Relaxed crystal structures

Pt2HfSi (Cmcm), relaxed in r2SCAN:
{"group": "Cmcm", "cell": {"a": 3.831, "b": 9.633, "c": 6.872}, "sites": [["Pt", "8f", 0, 0.1387, 0.0478], ["Hf", "4c", 0, 0.4425, 0.25], ["Si", "4c", 0, 0.7261, 0.25]]}

Pt2HfSi (Pnma), relaxed in r2SCAN:
{"group": "Pnma", "cell": {"a": 7.286, "b": 6.807, "c": 5.145}, "sites": [["Hf", "4c", 0.0447, 0.25, 0.1354], ["Pt", "8d", 0.1804, 0.046, 0.6065], ["Si", "4c", 0.3926, 0.25, 0.8573]]}
